Relaxed point defects in B3AsP2 (P3m1)

Each is one defect in a periodic cell, named by the atoms that it adds and removes. Nearby atoms may have rearranged, and its site needn't be the most stable one. Unless it was free, the lattice is the bulk crystal's, which may come from another functional.

One P vacancy (As18B54P35, charge -1, atomic moments summing to 0.9 μB), relaxed in r2SCAN+rVV10:
107
Lattice="9.7367 0 0 4.8683 8.4322 0 0 0 16.1515" pbc="T T T"
B 3.242 1.871 0.022
B 6.493 1.87 0.013
B 4.863 4.68 0.013
B 8.11 4.681 0.023
B 11.357 4.68 0.022
B 6.487 7.491 0.022
B 9.733 7.491 0.008
B 12.982 7.497 0.012
As 3.246 1.872 2.111
As 6.492 1.872 2.107
As 9.737 1.873 2.094
As 4.868 4.683 2.109
As 8.111 4.684 2.111
As 11.36 4.684 2.112
As 6.49 7.491 2.11
As 9.734 7.494 2.104
As 12.982 7.495 2.106
B 1.622 0.937 2.834
B 4.871 0.936 2.837
B 8.118 0.938 2.833
B 3.248 3.748 2.84
B 6.491 3.747 2.839
B 9.737 3.746 2.835
B 4.868 6.559 2.839
B 8.115 6.559 2.84
B 11.36 6.561 2.836
As 1.623 0.938 4.906
As 4.868 0.936 4.908
As 8.114 0.938 4.906
As 3.247 3.746 4.909
As 6.49 3.747 4.908
As 9.738 3.746 4.906
As 4.867 6.556 4.907
As 8.114 6.558 4.91
As 11.359 6.558 4.906
B 6.488 1.872 5.65
B 6.488 7.494 5.649
B 12.98 7.492 5.648
B 3.244 1.872 5.652
B 9.735 1.871 5.65
B 4.866 4.682 5.652
B 8.112 4.681 5.65
B 11.358 4.683 5.65
B 9.735 7.493 5.651
P 3.242 1.869 7.615
P 6.485 1.87 7.611
P 9.732 1.87 7.613
P 4.866 4.682 7.614
P 8.113 4.683 7.613
P 11.354 4.682 7.614
P 6.49 7.494 7.612
P 9.734 7.493 7.614
P 12.977 7.491 7.61
B 1.626 0.933 8.273
B 4.867 0.937 8.272
B 8.105 0.931 8.264
B 3.245 3.748 8.271
B 6.492 3.749 8.27
B 9.736 3.753 8.273
B 4.869 6.559 8.27
B 8.113 6.558 8.27
B 11.359 6.557 8.27
P 1.607 0.943 10.271
P 4.865 0.939 10.256
P 8.119 0.94 10.255
P 3.243 3.746 10.256
P 6.494 3.748 10.255
P 9.734 3.73 10.272
P 4.87 6.561 10.254
P 8.113 6.558 10.254
P 11.359 6.554 10.254
B 9.718 1.861 10.77
B 3.235 1.872 10.915
B 6.49 1.871 10.904
B 4.866 4.682 10.908
B 8.115 4.68 10.914
B 11.353 4.676 10.914
B 6.488 7.496 10.914
B 9.734 7.493 10.906
B 12.979 7.494 10.904
P 3.223 1.876 12.893
P 6.522 1.884 12.878
P 4.87 4.683 12.893
P 8.128 4.682 12.896
P 11.352 4.668 12.893
P 6.495 7.507 12.895
P 9.734 7.492 12.887
P 13.003 7.513 12.879
B 4.874 0.944 13.539
B 3.247 3.748 13.545
B 6.503 3.75 13.544
B 8.099 6.549 13.531
B 4.876 6.565 13.543
B 11.371 6.558 13.536
B 1.801 0.831 13.62
B 8.007 0.873 13.572
B 9.737 3.967 13.623
P 1.633 0.927 15.512
P 4.869 0.939 15.521
P 8.12 0.94 15.503
P 3.243 3.745 15.528
P 6.493 3.747 15.528
P 9.734 3.761 15.511
P 4.869 6.559 15.527
P 8.109 6.556 15.52
P 11.363 6.557 15.52
B 9.742 1.875 16.142

One P vacancy (As18B54P35, charge -2, atomic moments summing to 0.5 μB), relaxed in r2SCAN+rVV10:
107
Lattice="9.7367 0 0 4.8683 8.4322 0 0 0 16.1515" pbc="T T T"
B 3.237 1.867 0.012
B 6.489 1.867 0.018
B 4.863 4.679 0.007
B 8.11 4.676 0.014
B 11.352 4.675 0.012
B 6.484 7.493 0.014
B 9.73 7.488 0
B 12.978 7.493 0.018
As 3.243 1.872 2.105
As 6.488 1.872 2.109
As 9.736 1.872 2.089
As 4.866 4.682 2.103
As 8.109 4.68 2.107
As 11.36 4.68 2.106
As 6.487 7.491 2.105
As 9.733 7.491 2.1
As 12.98 7.491 2.108
B 1.62 0.937 2.835
B 4.867 0.935 2.837
B 8.118 0.938 2.835
B 3.249 3.747 2.838
B 6.489 3.747 2.84
B 9.737 3.744 2.836
B 4.868 6.556 2.839
B 8.113 6.557 2.836
B 11.358 6.557 2.836
As 1.624 0.938 4.909
As 4.869 0.937 4.908
As 8.115 0.938 4.91
As 3.249 3.748 4.909
As 6.492 3.749 4.91
As 9.739 3.747 4.91
As 4.868 6.557 4.909
As 8.116 6.56 4.908
As 11.359 6.56 4.908
B 3.248 1.874 5.653
B 6.487 1.874 5.655
B 9.736 1.872 5.661
B 4.869 4.684 5.655
B 8.112 4.685 5.652
B 11.362 4.685 5.652
B 6.489 7.492 5.651
B 9.736 7.494 5.655
B 12.981 7.492 5.653
P 3.247 1.871 7.615
P 6.493 1.87 7.617
P 9.737 1.875 7.63
P 4.871 4.687 7.619
P 8.119 4.686 7.614
P 11.358 4.687 7.615
P 6.494 7.5 7.613
P 9.736 7.496 7.62
P 12.979 7.5 7.616
B 1.639 0.934 8.281
B 4.873 0.941 8.273
B 8.108 0.935 8.285
B 3.248 3.751 8.273
B 6.499 3.751 8.274
B 9.741 3.767 8.28
B 4.873 6.566 8.273
B 8.114 6.561 8.267
B 11.364 6.563 8.271
P 4.872 0.945 10.258
P 1.579 0.968 10.278
P 8.166 0.969 10.283
P 3.244 3.748 10.257
P 6.502 3.748 10.259
P 9.741 3.699 10.276
P 4.872 6.57 10.258
P 8.112 6.559 10.252
P 11.368 6.56 10.256
B 9.739 1.878 10.849
B 3.234 1.87 10.906
B 6.504 1.868 10.908
B 4.871 4.686 10.904
B 8.126 4.677 10.905
B 11.351 4.677 10.905
B 6.489 7.51 10.905
B 9.736 7.494 10.901
B 12.984 7.51 10.908
P 3.218 1.873 12.882
P 6.516 1.873 12.884
P 4.869 4.682 12.889
P 8.127 4.673 12.887
P 11.345 4.661 12.883
P 6.488 7.509 12.886
P 9.731 7.49 12.883
P 12.992 7.512 12.885
B 4.865 0.95 13.528
B 3.241 3.744 13.538
B 6.502 3.744 13.54
B 8.093 6.545 13.519
B 11.371 6.545 13.526
B 4.87 6.567 13.54
B 1.793 0.834 13.605
B 7.956 0.842 13.614
B 9.736 3.949 13.602
P 1.627 0.93 15.496
P 4.866 0.937 15.511
P 8.106 0.93 15.509
P 3.24 3.743 15.521
P 6.492 3.743 15.524
P 9.734 3.751 15.494
P 4.865 6.559 15.523
P 8.106 6.552 15.51
P 11.361 6.553 15.511
B 9.733 1.868 16.139

One As vacancy (As17B54P36, charge -3), loosely relaxed in r2SCAN+rVV10:
107
Lattice="9.7367 0 0 4.8683 8.4322 0 0 0 16.1515" pbc="T T T"
B 3.242 1.865 0.03
B 6.479 1.876 0.045
B 4.86 4.679 0.034
B 8.103 4.673 0.034
B 11.351 4.684 0.03
B 6.478 7.491 0.033
B 9.73 7.49 0.036
B 12.978 7.48 0.044
B 9.763 1.89 0.203
B 9.995 2.026 1.969
As 6.627 1.808 2.137
As 3.201 1.861 2.118
As 8.108 4.634 2.126
As 4.855 4.676 2.124
As 11.329 4.653 2.119
As 6.447 7.516 2.123
As 9.73 7.49 2.132
As 12.99 7.638 2.138
B 1.401 1.023 2.749
B 9.707 3.52 2.748
B 4.885 0.947 2.822
B 3.229 3.737 2.828
B 6.457 3.704 2.813
B 8.093 6.546 2.822
B 4.817 6.551 2.812
B 11.377 6.565 2.822
As 8.085 0.922 4.819
As 1.554 0.949 4.864
As 4.854 0.926 4.904
As 3.226 3.739 4.903
As 6.468 3.713 4.895
As 9.711 3.682 4.864
As 8.085 6.542 4.896
As 4.825 6.556 4.893
As 11.347 6.55 4.903
B 3.206 1.851 5.628
B 4.853 4.675 5.641
B 8.097 4.655 5.625
B 11.318 4.661 5.629
B 6.456 7.495 5.622
B 9.709 7.477 5.641
B 6.484 1.841 5.671
B 9.675 1.838 5.68
B 12.952 7.507 5.671
P 3.217 1.857 7.597
P 6.466 1.858 7.615
P 9.709 1.857 7.62
P 4.847 4.671 7.606
P 8.094 4.664 7.598
P 11.331 4.666 7.599
P 6.465 7.487 7.595
P 9.714 7.481 7.606
P 12.957 7.481 7.615
B 1.602 0.927 8.276
B 4.846 0.926 8.275
B 8.091 0.924 8.29
B 3.224 3.735 8.264
B 6.472 3.734 8.276
B 9.717 3.733 8.278
B 4.849 6.548 8.273
B 8.092 6.546 8.262
B 11.34 6.543 8.275
P 1.608 0.926 10.258
P 4.852 0.927 10.259
P 8.1 0.928 10.265
P 3.23 3.738 10.252
P 6.479 3.74 10.258
P 9.721 3.739 10.26
P 8.097 6.549 10.252
P 11.344 6.548 10.259
P 4.855 6.551 10.256
B 3.227 1.862 10.921
B 6.476 1.861 10.927
B 9.721 1.863 10.927
B 4.851 4.674 10.916
B 8.098 4.675 10.924
B 11.342 4.673 10.922
B 6.475 7.484 10.922
B 9.717 7.482 10.92
B 12.965 7.485 10.928
P 3.233 1.864 12.908
P 6.486 1.865 12.916
P 9.728 1.868 12.913
P 4.856 4.676 12.901
P 8.103 4.676 12.91
P 11.345 4.677 12.908
P 6.48 7.489 12.909
P 9.723 7.487 12.907
P 12.972 7.494 12.916
B 1.615 0.933 13.576
B 4.859 0.93 13.568
B 8.122 0.941 13.595
B 3.237 3.743 13.564
B 6.48 3.746 13.566
B 9.729 3.742 13.576
B 4.862 6.55 13.564
B 8.105 6.554 13.567
B 11.349 6.554 13.567
P 3.241 3.745 15.55
P 1.605 0.946 15.568
P 4.876 0.941 15.557
P 8.139 0.95 15.597
P 6.483 3.736 15.551
P 9.735 3.73 15.567
P 4.854 6.557 15.55
P 8.105 6.552 15.556
P 11.365 6.562 15.556

One As vacancy (As17B54P36, charge -1, atomic moments summing to 1 μB), loosely relaxed in r2SCAN+rVV10:
107
Lattice="9.7367 0 0 4.8683 8.4322 0 0 0 16.1515" pbc="T T T"
B 3.232 1.874 0.028
B 6.5 1.875 0.023
B 4.867 4.68 0.017
B 8.117 4.679 0.029
B 11.354 4.674 0.027
B 6.488 7.498 0.029
B 9.737 7.495 0.024
B 12.988 7.499 0.022
As 3.156 1.873 2.118
As 6.573 1.885 2.11
As 11.329 4.63 2.119
As 4.862 4.672 2.106
As 8.131 4.661 2.123
As 6.475 7.52 2.122
As 9.738 7.496 2.114
As 13.03 7.542 2.109
B 4.869 0.944 2.831
B 8.264 1.001 2.833
B 3.241 3.743 2.832
B 6.489 3.754 2.831
B 4.874 6.54 2.83
B 8.109 6.558 2.828
B 11.37 6.561 2.828
B 1.52 0.933 2.869
B 9.706 3.724 2.879
As 1.608 0.935 4.897
As 4.87 0.937 4.898
As 8.145 0.953 4.885
As 3.241 3.744 4.9
As 6.49 3.748 4.9
As 9.731 3.74 4.899
As 4.869 6.55 4.901
As 8.111 6.558 4.899
As 11.363 6.562 4.897
B 3.24 1.869 5.642
B 6.499 1.871 5.634
B 4.862 4.676 5.646
B 8.111 4.682 5.648
B 11.355 4.684 5.644
B 6.485 7.492 5.648
B 9.735 7.493 5.64
B 12.987 7.503 5.635
B 9.744 1.879 5.683
P 3.243 1.87 7.605
P 6.495 1.871 7.601
P 9.739 1.875 7.624
P 4.866 4.681 7.607
P 8.113 4.684 7.607
P 11.358 4.684 7.605
P 6.489 7.493 7.607
P 9.735 7.493 7.602
P 12.983 7.497 7.601
B 1.627 0.936 8.273
B 4.872 0.937 8.262
B 8.117 0.938 8.271
B 3.247 3.748 8.264
B 6.494 3.748 8.264
B 9.738 3.753 8.272
B 4.87 6.559 8.265
B 8.116 6.56 8.266
B 11.363 6.562 8.262
P 4.871 0.939 10.247
P 3.247 3.748 10.247
P 6.492 3.747 10.247
P 4.87 6.558 10.247
P 8.116 6.56 10.25
P 11.362 6.56 10.247
P 1.626 0.937 10.253
P 8.115 0.937 10.252
P 9.738 3.75 10.252
B 3.246 1.872 10.909
B 6.488 1.873 10.908
B 9.736 1.873 10.909
B 4.867 4.682 10.906
B 8.111 4.683 10.907
B 11.36 4.684 10.907
B 6.49 7.491 10.908
B 9.736 7.494 10.908
B 12.981 7.491 10.908
P 3.246 1.871 12.893
P 6.488 1.872 12.892
P 9.736 1.872 12.892
P 4.868 4.683 12.891
P 8.115 4.686 12.891
P 11.358 4.686 12.892
P 6.493 7.493 12.891
P 9.737 7.495 12.896
P 12.98 7.492 12.891
B 1.631 0.933 13.547
B 8.11 0.934 13.543
B 3.247 3.749 13.548
B 6.496 3.75 13.548
B 9.738 3.756 13.547
B 4.872 6.56 13.549
B 4.871 0.941 13.557
B 8.117 6.56 13.552
B 11.363 6.56 13.554
P 1.61 0.943 15.543
P 4.869 0.943 15.549
P 8.127 0.943 15.535
P 3.244 3.747 15.534
P 6.497 3.749 15.535
P 9.737 3.732 15.544
P 4.873 6.561 15.535
P 8.115 6.559 15.542
P 11.365 6.557 15.545
B 9.73 1.868 16.04

One As vacancy (As17B54P36, charge -2, atomic moments summing to 0.7 μB), loosely relaxed in r2SCAN+rVV10:
107
Lattice="9.7367 0 0 4.8683 8.4322 0 0 0 16.1515" pbc="T T T"
B 3.243 1.867 0.026
B 6.481 1.866 0.03
B 4.861 4.679 0.035
B 8.105 4.67 0.034
B 11.353 4.683 0.027
B 6.476 7.493 0.034
B 9.721 7.486 0.034
B 12.97 7.488 0.031
B 9.767 1.891 0.195
B 10.006 2.03 1.956
As 6.581 1.785 2.108
As 3.206 1.87 2.112
As 8.12 4.628 2.124
As 4.862 4.68 2.125
As 11.336 4.652 2.114
As 6.446 7.524 2.122
As 9.704 7.473 2.128
As 12.949 7.615 2.109
B 4.875 0.92 2.839
B 1.413 1.029 2.763
B 9.717 3.521 2.761
B 3.238 3.743 2.835
B 6.489 3.691 2.831
B 8.075 6.535 2.833
B 4.817 6.584 2.83
B 11.351 6.569 2.838
As 8.094 0.928 4.826
As 4.854 0.924 4.913
As 1.56 0.951 4.868
As 3.23 3.739 4.907
As 6.476 3.712 4.906
As 9.718 3.687 4.868
As 8.084 6.541 4.903
As 4.827 6.562 4.905
As 11.344 6.552 4.913
B 3.207 1.854 5.633
B 4.856 4.677 5.642
B 8.103 4.655 5.629
B 11.323 4.661 5.633
B 6.459 7.499 5.628
B 9.706 7.476 5.647
B 6.486 1.838 5.673
B 9.682 1.842 5.683
B 12.949 7.511 5.673
P 3.218 1.859 7.602
P 6.467 1.857 7.621
P 9.71 1.858 7.624
P 4.849 4.673 7.608
P 8.095 4.664 7.601
P 11.334 4.667 7.603
P 6.465 7.488 7.6
P 9.713 7.48 7.611
P 12.957 7.482 7.621
B 1.602 0.928 8.276
B 4.846 0.927 8.275
B 8.093 0.925 8.291
B 3.226 3.736 8.266
B 6.473 3.735 8.275
B 9.719 3.734 8.277
B 4.849 6.549 8.275
B 8.092 6.545 8.262
B 11.34 6.544 8.276
P 1.61 0.927 10.258
P 4.852 0.927 10.259
P 8.1 0.928 10.267
P 3.231 3.739 10.254
P 6.479 3.739 10.259
P 9.722 3.74 10.259
P 8.097 6.548 10.252
P 11.343 6.549 10.26
P 4.855 6.552 10.259
B 3.228 1.862 10.92
B 6.475 1.861 10.925
B 9.722 1.864 10.923
B 4.853 4.674 10.916
B 8.098 4.674 10.921
B 11.342 4.673 10.92
B 6.475 7.484 10.921
B 9.717 7.483 10.917
B 12.965 7.486 10.926
P 3.233 1.865 12.906
P 6.485 1.864 12.913
P 9.73 1.869 12.906
P 4.856 4.677 12.901
P 8.103 4.675 12.907
P 11.347 4.677 12.905
P 6.478 7.489 12.907
P 9.722 7.485 12.903
P 12.971 7.493 12.914
B 1.615 0.934 13.572
B 4.86 0.928 13.561
B 8.123 0.942 13.585
B 3.238 3.744 13.561
B 6.481 3.744 13.562
B 9.73 3.742 13.572
B 4.86 6.552 13.564
B 8.103 6.552 13.564
B 11.347 6.555 13.563
P 4.87 0.933 15.548
P 3.243 3.746 15.546
P 6.484 3.738 15.548
P 4.857 6.557 15.55
P 11.356 6.561 15.549
P 1.609 0.946 15.561
P 8.144 0.954 15.583
P 9.737 3.731 15.561
P 8.1 6.55 15.552

One B vacancy (As18B53P36, charge -3), loosely relaxed in r2SCAN+rVV10:
107
Lattice="9.7367 0 0 4.8683 8.4322 0 0 0 16.1515" pbc="T T T"
B 3.254 1.88 0.037
B 6.487 1.871 0.03
B 9.722 1.879 0.04
B 4.863 4.685 0.027
B 8.119 4.688 0.03
B 11.36 4.675 0.031
B 6.49 7.485 0.038
B 9.731 7.499 0.032
B 12.986 7.498 0.031
As 3.129 1.797 2.131
As 9.872 1.783 2.135
As 6.5 1.867 2.125
As 4.86 4.693 2.122
As 8.119 4.693 2.124
As 11.354 4.659 2.132
As 9.716 7.503 2.132
As 12.991 7.499 2.13
As 6.479 7.666 2.135
B 4.85 0.964 2.813
B 8.146 0.96 2.814
B 3.257 3.707 2.808
B 9.721 3.696 2.8
B 6.49 3.751 2.821
B 4.906 6.571 2.808
B 8.06 6.578 2.801
B 11.354 6.553 2.819
As 1.63 0.942 4.795
As 4.855 0.949 4.892
As 8.139 0.946 4.892
As 3.246 3.726 4.888
As 9.741 3.722 4.884
As 6.495 3.751 4.896
As 4.886 6.574 4.889
As 8.092 6.576 4.885
As 11.359 6.557 4.897
B 6.496 1.867 5.632
B 4.861 4.69 5.628
B 8.125 4.69 5.628
B 11.359 4.675 5.633
B 9.729 7.498 5.633
B 12.985 7.497 5.636
B 3.222 1.858 5.663
B 9.769 1.855 5.664
B 6.488 7.532 5.661
P 3.243 1.871 7.605
P 6.489 1.871 7.596
P 9.736 1.872 7.607
P 4.865 4.685 7.592
P 8.116 4.687 7.593
P 11.358 4.682 7.597
P 6.49 7.497 7.604
P 9.734 7.495 7.597
P 12.981 7.495 7.599
B 1.622 0.939 8.282
B 4.867 0.94 8.268
B 8.114 0.941 8.269
B 3.249 3.748 8.266
B 9.737 3.749 8.268
B 6.494 3.751 8.256
B 4.872 6.56 8.266
B 8.114 6.562 8.268
B 11.361 6.56 8.263
P 4.872 0.937 10.249
P 8.115 0.938 10.25
P 6.494 3.749 10.24
P 3.247 3.752 10.247
P 9.739 3.751 10.248
P 4.868 6.56 10.247
P 8.118 6.561 10.249
P 11.362 6.56 10.248
P 1.624 0.939 10.254
B 3.249 1.873 10.915
B 6.492 1.873 10.912
B 9.735 1.874 10.917
B 4.868 4.682 10.909
B 8.111 4.682 10.911
B 11.36 4.684 10.915
B 6.489 7.49 10.915
B 9.737 7.493 10.916
B 12.98 7.492 10.915
P 3.252 1.875 12.897
P 6.494 1.874 12.895
P 9.739 1.874 12.899
P 4.868 4.686 12.893
P 8.114 4.686 12.895
P 11.36 4.688 12.898
P 6.491 7.495 12.897
P 9.74 7.494 12.899
P 12.98 7.495 12.899
B 1.628 0.941 13.554
B 4.878 0.937 13.558
B 8.114 0.939 13.559
B 3.25 3.759 13.555
B 6.495 3.752 13.562
B 9.739 3.757 13.559
B 4.868 6.561 13.558
B 8.12 6.56 13.56
B 11.364 6.563 13.564
P 1.619 0.941 15.529
P 4.86 0.949 15.546
P 8.119 0.949 15.548
P 3.251 3.737 15.543
P 9.737 3.738 15.546
P 4.883 6.564 15.547
P 8.106 6.566 15.547
P 6.496 3.752 15.55
P 11.361 6.559 15.553

One B vacancy (As18B53P36, charge -1), loosely relaxed in r2SCAN+rVV10:
107
Lattice="9.7367 0 0 4.8683 8.4322 0 0 0 16.1515" pbc="T T T"
B 3.245 1.877 0.005
B 6.494 1.877 0.022
B 9.743 1.898 0.018
B 4.872 4.684 0.021
B 8.118 4.686 0.019
B 11.363 4.693 0.023
B 6.511 7.482 0.018
B 9.743 7.495 0.024
B 12.999 7.504 0.026
As 3.113 1.811 2.077
As 6.491 1.878 2.109
As 9.882 1.903 2.108
As 4.87 4.68 2.109
As 8.109 4.683 2.107
As 11.354 4.705 2.119
As 9.743 7.483 2.119
As 13.016 7.512 2.118
As 6.572 7.604 2.108
B 4.79 0.917 2.848
B 8.172 0.943 2.849
B 3.199 3.698 2.842
B 6.481 3.74 2.841
B 9.717 3.752 2.831
B 8.1 6.54 2.828
B 4.905 6.589 2.842
B 11.38 6.575 2.848
As 1.599 0.924 4.818
As 4.836 0.93 4.912
As 8.125 0.939 4.912
As 3.227 3.724 4.909
As 6.483 3.741 4.909
As 9.726 3.732 4.907
As 4.877 6.564 4.909
As 8.094 6.558 4.904
As 11.359 6.558 4.912
B 6.479 1.862 5.639
B 4.854 4.68 5.638
B 8.108 4.682 5.647
B 11.348 4.68 5.645
B 9.726 7.485 5.646
B 12.983 7.494 5.65
B 3.209 1.854 5.666
B 9.756 1.863 5.674
B 6.49 7.519 5.671
P 3.239 1.871 7.616
P 6.486 1.87 7.605
P 9.733 1.873 7.619
P 4.863 4.683 7.604
P 8.109 4.683 7.609
P 11.355 4.682 7.609
P 6.489 7.494 7.616
P 9.732 7.492 7.609
P 12.982 7.495 7.61
B 1.621 0.937 8.279
B 4.867 0.938 8.269
B 8.113 0.939 8.271
B 3.245 3.748 8.268
B 6.489 3.747 8.262
B 9.735 3.749 8.272
B 4.869 6.558 8.27
B 8.113 6.558 8.272
B 11.36 6.56 8.266
P 6.492 3.749 10.247
P 3.246 3.751 10.249
P 11.363 6.561 10.25
P 1.623 0.938 10.253
P 4.87 0.938 10.25
P 8.115 0.939 10.251
P 9.739 3.751 10.251
P 4.869 6.559 10.25
P 8.117 6.56 10.251
B 3.245 1.874 10.907
B 6.489 1.872 10.908
B 9.734 1.875 10.908
B 4.866 4.683 10.906
B 8.112 4.683 10.907
B 11.359 4.686 10.909
B 6.49 7.492 10.908
B 9.738 7.494 10.909
B 12.982 7.495 10.91
P 3.248 1.875 12.888
P 6.492 1.874 12.892
P 9.737 1.878 12.888
P 4.869 4.685 12.89
P 8.116 4.686 12.888
P 11.362 4.69 12.891
P 6.494 7.493 12.887
P 9.742 7.496 12.891
P 12.986 7.497 12.895
B 1.626 0.939 13.534
B 4.873 0.939 13.55
B 3.249 3.754 13.547
B 6.495 3.751 13.548
B 9.743 3.758 13.544
B 8.125 6.56 13.545
B 8.118 0.942 13.553
B 4.873 6.56 13.551
B 11.368 6.565 13.551
P 1.622 0.934 15.504
P 4.872 0.94 15.536
P 8.128 0.951 15.542
P 3.249 3.752 15.533
P 6.499 3.753 15.533
P 9.743 3.756 15.526
P 4.887 6.563 15.54
P 8.122 6.56 15.526
P 11.374 6.569 15.537

One B vacancy (As18B53P36, charge -2, atomic moments summing to 0.7 μB), loosely relaxed in r2SCAN+rVV10:
107
Lattice="9.7367 0 0 4.8683 8.4322 0 0 0 16.1515" pbc="T T T"
B 3.248 1.877 0.015
B 6.491 1.873 0.026
B 9.729 1.887 0.023
B 4.867 4.684 0.027
B 8.116 4.685 0.027
B 11.358 4.684 0.025
B 6.497 7.478 0.025
B 9.735 7.495 0.026
B 12.989 7.499 0.025
As 3.146 1.827 2.1
As 9.87 1.844 2.114
As 6.492 1.871 2.118
As 4.866 4.687 2.119
As 8.114 4.685 2.118
As 11.351 4.684 2.122
As 9.727 7.489 2.123
As 13.001 7.504 2.121
As 6.523 7.628 2.117
B 4.826 0.936 2.834
B 8.158 0.953 2.829
B 3.23 3.718 2.831
B 6.488 3.746 2.833
B 9.721 3.726 2.817
B 4.907 6.581 2.824
B 8.082 6.556 2.816
B 11.367 6.565 2.832
As 1.62 0.936 4.817
As 4.851 0.942 4.908
As 8.131 0.943 4.904
As 3.243 3.731 4.906
As 6.491 3.748 4.905
As 9.733 3.729 4.898
As 4.884 6.569 4.901
As 8.095 6.565 4.897
As 11.359 6.558 4.903
B 6.49 1.867 5.64
B 4.862 4.687 5.64
B 8.117 4.686 5.641
B 11.354 4.678 5.638
B 9.728 7.492 5.639
B 12.984 7.495 5.639
B 3.219 1.859 5.667
B 9.761 1.859 5.667
B 6.49 7.523 5.667
P 3.242 1.872 7.614
P 6.49 1.87 7.604
P 9.736 1.872 7.612
P 4.865 4.685 7.604
P 8.113 4.684 7.604
P 11.357 4.681 7.602
P 6.489 7.496 7.611
P 9.732 7.495 7.602
P 12.982 7.495 7.602
B 1.623 0.938 8.281
B 4.869 0.939 8.269
B 8.116 0.938 8.269
B 3.247 3.749 8.269
B 6.492 3.749 8.262
B 9.737 3.748 8.27
B 4.87 6.56 8.269
B 8.114 6.56 8.269
B 11.36 6.56 8.26
P 4.872 0.938 10.25
P 8.114 0.938 10.25
P 6.493 3.749 10.247
P 3.248 3.751 10.25
P 9.738 3.751 10.25
P 4.869 6.559 10.25
P 8.117 6.56 10.249
P 11.361 6.56 10.244
P 1.624 0.938 10.255
B 3.246 1.874 10.911
B 6.49 1.873 10.91
B 9.733 1.874 10.91
B 4.868 4.683 10.911
B 8.112 4.683 10.91
B 11.359 4.686 10.909
B 6.49 7.492 10.911
B 9.737 7.494 10.909
B 12.98 7.494 10.909
P 3.246 1.875 12.892
P 6.491 1.873 12.894
P 9.736 1.875 12.891
P 4.867 4.685 12.894
P 8.115 4.685 12.893
P 11.36 4.687 12.893
P 6.491 7.494 12.891
P 9.739 7.495 12.893
P 12.982 7.496 12.893
B 1.625 0.939 13.544
B 4.873 0.938 13.553
B 8.115 0.939 13.554
B 3.247 3.754 13.552
B 6.494 3.75 13.555
B 9.741 3.755 13.551
B 4.869 6.56 13.554
B 8.122 6.56 13.551
B 11.364 6.563 13.552
P 1.621 0.934 15.517
P 4.869 0.942 15.54
P 8.122 0.947 15.542
P 3.249 3.747 15.539
P 9.737 3.747 15.535
P 6.496 3.752 15.542
P 4.881 6.561 15.541
P 8.112 6.56 15.536
P 11.365 6.563 15.54

One interstitial P atom (As18B54P37, charge +1), loosely relaxed in r2SCAN+rVV10:
109
Lattice="9.7367 0 0 4.8683 8.4322 0 0 0 16.1515" pbc="T T T"
B 3.247 1.867 0.01
B 6.493 1.873 0.018
B 9.745 1.87 0.015
B 4.869 4.675 0.016
B 8.118 4.686 0.02
B 11.367 4.678 0.017
B 6.493 7.496 0.013
B 9.74 7.496 0.016
B 12.982 7.49 0.023
As 3.249 1.868 2.109
As 6.494 1.875 2.109
As 9.748 1.872 2.113
As 4.87 4.678 2.108
As 8.121 4.687 2.108
As 11.369 4.681 2.112
As 6.496 7.497 2.111
As 9.742 7.498 2.111
As 12.983 7.492 2.106
B 4.873 0.942 2.842
B 8.121 0.937 2.822
B 3.253 3.737 2.842
B 6.5 3.752 2.828
B 9.745 3.75 2.829
B 4.87 6.557 2.82
B 8.121 6.562 2.832
B 11.365 6.558 2.834
B 1.634 0.937 2.852
As 1.624 0.93 4.937
As 4.879 0.94 4.918
As 8.118 0.934 4.885
As 3.252 3.739 4.922
As 6.508 3.756 4.893
As 9.747 3.753 4.895
As 4.859 6.55 4.882
As 8.123 6.563 4.9
As 11.366 6.559 4.903
B 6.51 1.885 5.632
B 9.728 1.88 5.628
B 4.879 4.68 5.635
B 8.127 4.69 5.642
B 11.367 4.685 5.647
B 6.478 7.471 5.626
B 9.745 7.497 5.647
B 12.985 7.496 5.642
B 3.246 1.854 5.697
P 6.572 1.907 7.585
P 9.678 1.908 7.57
P 4.897 4.693 7.59
P 8.139 4.704 7.603
P 11.375 4.698 7.604
P 6.436 7.386 7.567
P 9.757 7.52 7.603
P 12.983 7.497 7.605
P 3.465 2.029 7.65
B 5.039 0.968 8.273
B 8.117 0.956 8.263
B 3.299 3.844 8.277
B 6.529 3.771 8.266
B 9.762 3.763 8.273
B 4.846 6.507 8.264
B 8.121 6.587 8.266
B 11.366 6.57 8.269
B 1.133 0.651 8.351
P 2.894 0.86 9.374
P 0.978 0.65 10.194
P 3.307 3.808 10.239
P 9.75 3.777 10.248
P 8.122 6.619 10.239
P 5.097 0.978 10.276
P 8.098 0.955 10.252
P 6.537 3.781 10.251
P 4.844 6.483 10.251
P 11.371 6.556 10.252
B 3.493 1.978 10.832
B 6.598 1.929 10.944
B 4.891 4.673 10.924
B 8.136 4.733 10.908
B 11.381 4.677 10.913
B 6.423 7.381 10.949
B 9.775 7.522 10.917
B 12.983 7.487 10.912
B 9.625 1.951 10.972
P 3.25 1.852 12.821
P 6.511 1.883 12.909
P 9.717 1.885 12.919
P 4.875 4.675 12.897
P 8.123 4.694 12.892
P 11.368 4.679 12.892
P 6.476 7.471 12.905
P 9.75 7.496 12.893
P 12.984 7.492 12.899
B 1.622 0.932 13.503
B 4.876 0.941 13.53
B 3.255 3.731 13.524
B 8.123 6.564 13.547
B 8.116 0.934 13.569
B 6.505 3.756 13.555
B 9.743 3.758 13.556
B 4.864 6.548 13.562
B 11.369 6.556 13.551
P 1.632 0.937 15.51
P 4.873 0.94 15.522
P 8.12 0.933 15.544
P 3.252 3.737 15.518
P 6.501 3.752 15.536
P 9.743 3.751 15.538
P 4.869 6.554 15.54
P 8.121 6.562 15.532
P 11.366 6.556 15.534
